Relaxed point defects in ZrTi5C3 (C2/m)

Each is one defect in a periodic cell, named by the atoms that it adds and removes. Nearby atoms may have rearranged, and its site needn't be the most stable one. Unless it was free, the lattice is the bulk crystal's, which may come from another functional.

Mo in place of one Zr atom (C24MoTi40Zr7), relaxed in r2SCAN:
72
Lattice="3.5027 7.0667 -7.223 -7.0055 0 14.446 2.7586 0 14.4491" pbc="T T T"
Ti 2.828 5.649 -2.426
C -0.018 0 0.088
Ti -0.033 2.125 0.07
C 1.046 3.559 1.195
Mo -0.032 0 2.174
Ti 2.127 4.955 2.373
Ti -0.603 3.538 2.649
C -1.653 0 3.533
C 3.124 3.535 3.609
Ti -0.675 1.418 4.797
C -0.811 3.533 4.826
Ti 4.15 4.947 4.862
Ti -0.749 5.654 4.86
Zr 1.434 3.564 5.029
C 0.34 0 6.019
Ti -0.818 3.535 6.996
Ti 1.384 1.413 7.221
C 1.365 3.539 7.237
Ti 1.376 5.662 7.229
Ti -3.535 4.942 7.293
Ti -1.305 0 7.434
Ti 3.566 3.521 7.444
C -2.457 3.508 8.418
Zr -3.557 0 9.419
Zr 1.333 3.557 9.44
Ti 3.574 5.648 9.542
C -1.309 0 9.619
Ti -1.376 2.111 9.596
C 3.58 3.537 9.619
Ti -1.472 4.953 9.62
Ti 0.778 0 9.879
Ti -4.106 3.529 9.872
C -0.379 3.532 10.832
Ti -1.512 0 11.808
Ti 3.373 3.551 11.801
C -4.314 3.533 12.049
C 0.573 0 12.063
Ti -4.252 1.412 12.083
Ti 0.647 2.119 12.085
Ti 0.624 4.952 12.082
Zr -2.069 3.503 12.252
C 1.726 3.54 13.249
C -3.179 0 13.26
Ti 0.561 0 14.239
Ti -4.32 3.532 14.219
Ti 2.755 4.951 14.44
Ti -2.119 5.653 14.444
Ti -2.126 1.404 14.452
C -2.138 3.528 14.46
Ti -4.831 0 14.698
Ti 0.064 3.545 14.667
C -1.091 0 15.675
Zr -2.17 3.51 16.663
Ti 0.071 1.419 16.765
Ti -4.975 2.114 16.843
C 0.077 3.53 16.842
Ti -0.014 5.65 16.828
C -4.909 0 16.859
Ti -2.792 0 17.07
Ti -5.038 0 19.012
Ti -0.13 3.515 19.024
C -2.928 0 19.254
Ti -2.879 2.114 19.305
Zr -0.646 0 19.401
C -1.776 3.526 20.472
Ti -2.925 0 21.428
C -0.732 0 21.636
Ti -0.748 2.115 21.663
C -4.583 0 22.869
Ti -3.516 1.416 24.051
C -2.508 0 25.291
Zr -4.185 0 26.756

Mo in place of one Ti atom (C24MoTi39Zr8), relaxed in r2SCAN:
72
Lattice="3.5027 7.0667 -7.223 -7.0055 0 14.446 2.7586 0 14.4491" pbc="T T T"
Ti 2.769 5.653 -2.369
C 3.845 7.064 -1.196
C 0.003 0.014 0.001
Mo 0.004 2.135 0.001
Ti 0.003 4.96 0.001
C 1.041 3.545 1.196
Zr -0.039 0.016 2.215
Ti 2.103 4.941 2.354
C 2.196 7.064 2.401
Ti -0.619 3.518 2.636
Ti 4.275 7.064 2.647
C -1.745 0.003 3.611
C 3.123 3.528 3.607
C -0.822 3.538 4.828
C 4.067 7.062 4.823
Ti -0.736 1.42 4.859
Ti 4.139 4.949 4.858
Ti -0.746 5.652 4.859
Zr 1.423 3.533 5.015
Ti -0.807 3.534 7.002
C -3.499 0.008 7.224
Ti 1.383 1.411 7.226
Ti -3.499 2.131 7.224
C 1.383 3.537 7.226
Ti -3.499 4.969 7.224
Ti 1.383 5.659 7.226
Ti 3.573 3.534 7.45
Ti -1.307 0.003 7.45
C -2.457 3.538 8.423
Zr -3.549 0.008 9.434
Zr 1.343 3.533 9.437
Ti -1.372 2.118 9.592
C 3.588 3.538 9.623
Ti -1.374 4.949 9.593
Ti 3.512 5.652 9.593
C -1.301 7.062 9.629
Ti -4.102 3.532 9.87
C -5.253 0.003 10.838
C -0.357 3.528 10.844
Ti -1.515 0.005 11.804
Ti 3.385 3.518 11.816
Ti -1.509 7.064 11.804
C -4.301 3.539 12.041
Ti -4.249 1.419 12.086
Ti 0.658 2.114 12.089
Ti 0.662 4.941 12.098
C 0.569 7.064 12.051
Zr -2.064 3.526 12.244
C -3.167 0.005 13.25
C 1.725 3.544 13.256
Ti 0.559 0.016 14.216
Ti -4.321 3.517 14.21
Ti -2.12 1.413 14.449
C -2.12 3.535 14.449
Ti -2.12 5.654 14.449
Ti -4.799 0.016 14.681
Ti 0.081 3.516 14.688
C -1.073 0.004 15.648
C -1.08 7.064 15.648
Zr -2.176 3.526 16.654
Ti 0.009 1.419 16.812
Ti -4.898 2.114 16.808
Ti -0.003 5.653 16.821
C 0.061 3.539 16.857
Ti -2.726 0.005 17.094
Ti -0.138 3.532 19.027
Ti -2.867 2.118 19.306
Zr -0.691 0.008 19.464
C -1.783 3.538 20.475
Ti -2.933 0.003 21.448
Ti -3.503 1.42 24.038
Zr -4.201 0.016 26.682

Mo in place of one C atom (C23MoTi40Zr8), relaxed in r2SCAN:
72
Lattice="3.5027 7.0667 -7.223 -7.0055 0 14.446 2.7586 0 14.4491" pbc="T T T"
Ti 2.55 5.546 -2.585
Ti 0 2.127 0.007
C 1.053 3.547 1.192
Zr -0.011 0 2.225
Ti 2.081 4.941 2.44
Ti -0.615 3.558 2.629
C 3.115 3.512 3.631
Ti -0.953 1.521 4.638
C -0.827 3.576 4.827
Ti 4.111 4.943 4.875
Ti -0.715 5.649 4.869
Zr 1.408 3.341 5.027
Mo 0.33 0 5.973
Ti -0.801 3.425 6.998
C 1.39 3.554 7.228
Ti -3.503 4.94 7.23
Ti 1.384 5.646 7.197
Ti 1.53 1.477 7.425
Ti 3.584 3.53 7.466
Ti -1.449 0 7.58
C -2.45 3.52 8.415
Zr 1.329 3.541 9.448
Zr -3.581 0 9.464
Ti -1.328 4.944 9.522
Ti 3.47 5.639 9.537
C 3.57 3.532 9.63
C -1.347 0 9.709
Ti -1.421 2.126 9.663
Ti 0.744 0 9.9
Ti -4.118 3.509 9.852
C -5.249 0 10.886
C -0.388 3.555 10.854
Ti -1.514 0 11.828
Ti 3.349 3.503 11.8
Ti 0.704 4.95 12.047
C 0.567 0 12.063
Ti -4.217 1.417 12.092
Ti 0.609 2.124 12.098
C -4.33 3.491 12.05
Zr -2.095 3.726 12.25
C -3.157 0 13.253
C 1.716 3.525 13.254
Ti 0.575 0 14.212
Ti -4.303 3.642 14.221
Ti -2.119 1.42 14.42
C 2.749 0 14.465
C -2.113 3.513 14.451
Ti 2.715 4.942 14.476
Ti -4.82 0 14.637
Ti -1.973 5.59 14.648
Ti 0.081 3.537 14.689
C -1.079 0 15.589
C -4.751 0 16.745
Ti -4.831 2.123 16.745
Zr -2.174 3.526 16.671
Ti -0.033 1.428 16.76
C 0.067 3.535 16.853
Ti 0.025 5.639 16.871
Ti -2.675 0 17.04
C 0.918 0 17.927
Ti -4.843 0 18.862
Ti -0.153 3.564 19.023
C -2.841 0 19.227
Ti -2.799 2.116 19.27
Zr -0.659 0 19.49
C -1.787 3.542 20.477
Ti -2.951 0 21.428
C -0.828 0 21.704
Ti -0.788 2.125 21.699
C -4.509 0 22.987
Ti -3.478 1.427 24.094
Zr -4.205 0 26.708
